Relaxed structures: Pna21 ZnGeN2(100) on P63/mmc BN(0001)

2 cells of ZnGeN2(100) on 12 of BN(0001), with [001] along [11-20]; the film is strained by +1.3% and −3.4% in the plane and +0.5% along its normal. The learned potential PET-MAD placed the film on the substrate, for up to three pairs of terminations. DFT then relaxed up to 6 Å on each side of the interface, with the rest of the substrate held and the rest of the film rigid, and the same atoms of each slab alone.

The strained slab of Pna21 ZnGeN2(100) alone (28 Ge, 56 N and 28 Zn atoms), relaxed in r2SCAN+rVV10:
112
Lattice="-5.0046 0 0 0 -13.0023 0 0 0 30.72" pbc="T T F"
N -2.742 -10.156 6.577
N -2.742 -3.655 6.577
N -2.898 -6.754 6.849
N -2.898 -0.253 6.849
Zn -4.609 -10.069 6.86
Zn -4.609 -3.568 6.86
Ge -4.629 -6.805 7.066
Ge -4.629 -0.304 7.066
N -0.434 -11.769 7.494
Ge -2.285 -11.622 7.482
Zn -2.264 -8.528 7.496
N -0.434 -5.268 7.494
Ge -2.285 -5.121 7.482
Zn -2.264 -2.026 7.496
N -0.285 -8.365 7.708
N -0.285 -1.864 7.708
N -2.753 -11.635 9.35
N -2.753 -5.133 9.35
Zn -4.75 -11.723 9.491
N -2.909 -8.57 9.543
Ge -4.734 -8.48 9.517
Zn -4.75 -5.222 9.491
N -2.909 -2.069 9.543
Ge -4.734 -1.979 9.517
Ge -2.264 -10.12 10.299
N -0.419 -10.01 10.255
Zn -2.271 -6.832 10.322
Ge -2.264 -3.619 10.299
N -0.419 -3.509 10.255
Zn -2.271 -0.331 10.322
N -0.265 -6.953 10.422
N -0.265 -0.452 10.422
N -2.762 -10.206 12.093
N -2.762 -3.705 12.093
Zn -4.765 -10.088 12.176
Ge -4.749 -6.858 12.205
Zn -4.765 -3.587 12.176
Ge -4.749 -0.357 12.205
N -2.91 -6.754 12.267
N -2.91 -0.253 12.267
N -0.406 -11.823 12.984
Ge -2.245 -11.72 13.046
N -0.406 -5.322 12.984
Ge -2.245 -5.218 13.046
Zn -2.264 -8.49 13.075
Zn -2.264 -1.989 13.075
N -0.26 -8.372 13.158
N -0.26 -1.871 13.158
N -2.762 -11.621 14.827
N -2.762 -5.12 14.827
Zn -4.765 -11.741 14.912
Ge -4.748 -8.47 14.94
Zn -4.765 -5.239 14.912
Ge -4.748 -1.969 14.94
N -2.909 -8.573 15.002
N -2.909 -2.072 15.002
N -0.407 -10.004 15.719
N -0.407 -3.503 15.719
Ge -2.246 -10.108 15.781
Zn -2.263 -6.837 15.81
Ge -2.246 -3.607 15.781
Zn -2.263 -0.336 15.81
N -0.26 -6.955 15.892
N -0.26 -0.454 15.892
N -2.762 -10.206 17.563
Zn -4.765 -10.088 17.646
N -2.762 -3.705 17.563
Zn -4.765 -3.587 17.646
Ge -4.749 -6.858 17.674
N -2.91 -6.754 17.736
Ge -4.749 -0.357 17.674
N -2.91 -0.253 17.736
N -0.406 -11.823 18.453
Ge -2.245 -11.72 18.515
Zn -2.264 -8.49 18.544
N -0.406 -5.322 18.453
Ge -2.245 -5.218 18.515
Zn -2.264 -1.989 18.544
N -0.26 -8.372 18.627
N -0.26 -1.871 18.627
N -2.768 -11.625 20.299
N -2.768 -5.124 20.299
Zn -4.771 -11.746 20.393
Ge -4.768 -8.458 20.42
Zn -4.771 -5.245 20.393
Ge -4.768 -1.957 20.42
N -2.922 -8.566 20.463
N -2.922 -2.064 20.463
Ge -2.232 -10.093 21.197
N -0.404 -10.008 21.181
Zn -2.248 -6.855 21.227
Ge -2.232 -3.592 21.197
N -0.404 -3.507 21.181
Zn -2.248 -0.354 21.227
N -0.249 -6.942 21.374
N -0.249 -0.441 21.374
N -2.784 -10.212 23.015
N -2.784 -3.711 23.015
Zn -4.763 -10.047 23.219
Ge -4.785 -6.955 23.233
N -2.936 -6.81 23.247
Zn -4.763 -3.546 23.219
Ge -4.785 -0.454 23.233
N -2.936 -0.309 23.247
Ge -2.122 -11.774 23.632
Ge -2.122 -5.273 23.632
N -0.398 -11.827 23.881
Zn -2.099 -8.507 23.858
N -0.398 -5.326 23.881
Zn -2.099 -2.006 23.858
N -0.24 -8.418 24.134
N -0.24 -1.916 24.134
